Relaxed surfaces of Pt4Ge2BSi (P21)

Miller indices refer to the conventional cell with roughly a = 6.9 Å, b = 5.5 Å, c = 6.9 Å, beta = 119.0°. A slab's termination, or an adsorbate's site, needn't be the most stable one. Unless it was free, the lattice is the bulk crystal's, which may come from another functional.

A (100) slab (4 B, 8 Ge, 16 Pt and 4 Si atoms), relaxed in PBEsol:
32
Lattice="5.5766 0 0 0 7.005 0 0 0 25.3681" pbc="T T F"
Ge 3.805 2.728 7.142
Ge 4.562 6.318 7.15
Pt 2.765 4.816 8.168
Pt 0.047 4.102 8.378
Pt 2.797 0.826 8.47
Pt 0.022 1.323 8.451
B 1.73 2.772 8.784
Si 1.009 6.233 9.033
B 4.3 1.028 10.118
Si 3.897 4.396 10.149
Pt 2.667 2.388 10.819
Pt 2.962 6.508 10.91
Pt 5.457 2.729 10.974
Pt 0.083 5.737 11.227
Ge 1.076 0.822 12.142
Ge 1.795 4.303 12.107
Ge 3.864 6.183 13.226
Ge 4.584 2.702 13.261
Pt 2.872 1.268 14.141
Pt 2.668 4.276 14.394
Pt 0.174 0.497 14.459
Pt 5.455 4.617 14.549
Si 1.109 2.609 15.219
B 1.512 5.977 15.25
Si 3.798 0.772 16.335
B 4.519 4.233 16.584
Pt 2.81 5.682 16.917
Pt 0.009 6.179 16.898
Pt 2.835 2.903 16.99
Pt 5.554 2.189 17.201
Ge 1.773 0.687 18.218
Ge 1.017 4.277 18.226

A (10-1) slab (4 B, 8 Ge, 16 Pt and 4 Si atoms), relaxed in PBEsol:
32
Lattice="5.5766 0 0 0 7.0428 0 0 0 25.4485" pbc="T T F"
Ge 1.007 0.88 7.038
B 1.745 4.406 7.902
Pt 2.776 2.459 8.129
Pt 0.082 5.775 8.117
Pt 0.098 3.035 8.181
Pt 2.726 6.399 8.328
Ge 4.588 0.899 9.01
Si 3.868 4.411 8.992
Si 1.096 6.214 10.248
Ge 1.691 2.505 10.326
Pt 0.053 4.167 10.985
Pt 2.918 4.852 11.256
Pt 5.457 0.939 11.399
Pt 2.673 0.537 11.544
B 4.347 6.229 12.098
Ge 3.845 2.703 12.224
Ge 1.057 4.361 13.224
B 1.558 0.836 13.351
Pt 5.462 6.527 13.904
Pt 2.669 6.126 14.049
Pt 0.13 2.212 14.192
Pt 2.841 2.898 14.464
Ge 4.48 4.559 15.122
Si 3.884 0.851 15.2
Ge 1.799 6.165 16.439
Si 1.08 2.654 16.456
Pt 5.514 0.666 17.121
Pt 2.87 1.29 17.332
Pt 2.886 4.03 17.268
Pt 5.565 4.606 17.319
B 4.534 2.659 17.547
Ge 3.795 6.185 18.41

A (20-1) slab (6 B, 12 Ge, 24 Pt and 6 Si atoms), relaxed in PBEsol:
48
Lattice="5.5766 0 0 0 12.1831 0 0 0 24.7136" pbc="T T F"
Ge 4.551 8.082 7.178
Pt 0.043 5.778 7.373
Pt 2.74 6.296 7.379
B 1.702 4.45 7.741
Ge 1.056 0.97 8.664
Pt 0.109 3.342 8.692
Si 1.108 7.258 8.841
Ge 3.737 11.237 8.754
Pt 2.794 2.925 8.877
Si 3.931 4.999 8.858
Pt 2.765 8.966 9.223
Pt 5.515 9.293 9.209
Ge 4.651 2.007 10.537
Pt 0.088 5.838 10.534
B 1.553 10.19 10.508
Pt 2.943 6.501 10.56
B 4.308 8.185 10.591
Pt 0.09 11.745 10.58
Pt 2.785 0.47 10.681
Ge 1.646 3.991 10.781
Pt 5.488 9.375 12.045
Pt 2.716 9.048 12.06
Ge 3.879 5.013 12.345
Si 3.826 11.222 12.29
Si 1.038 0.918 12.424
Ge 1.091 7.126 12.369
Pt 2.699 2.765 12.669
Pt 5.505 3.092 12.654
Ge 4.434 8.148 13.932
Pt 5.573 11.67 14.033
Pt 2.878 0.394 14.133
B 1.52 3.955 14.122
B 4.341 1.949 14.205
Pt 0.155 5.639 14.153
Pt 2.876 6.302 14.18
Ge 1.862 10.132 14.177
Pt 2.727 2.846 15.504
Pt 5.553 3.173 15.491
Pt 0.006 9.214 15.837
Si 3.896 4.882 15.872
Si 1.142 7.141 15.855
Ge 0.949 0.902 15.959
Pt 2.897 8.797 16.022
Ge 3.844 11.169 16.049
B 4.491 7.69 16.973
Pt 5.529 5.843 17.335
Pt 2.831 6.362 17.34
Ge 1.763 4.058 17.536
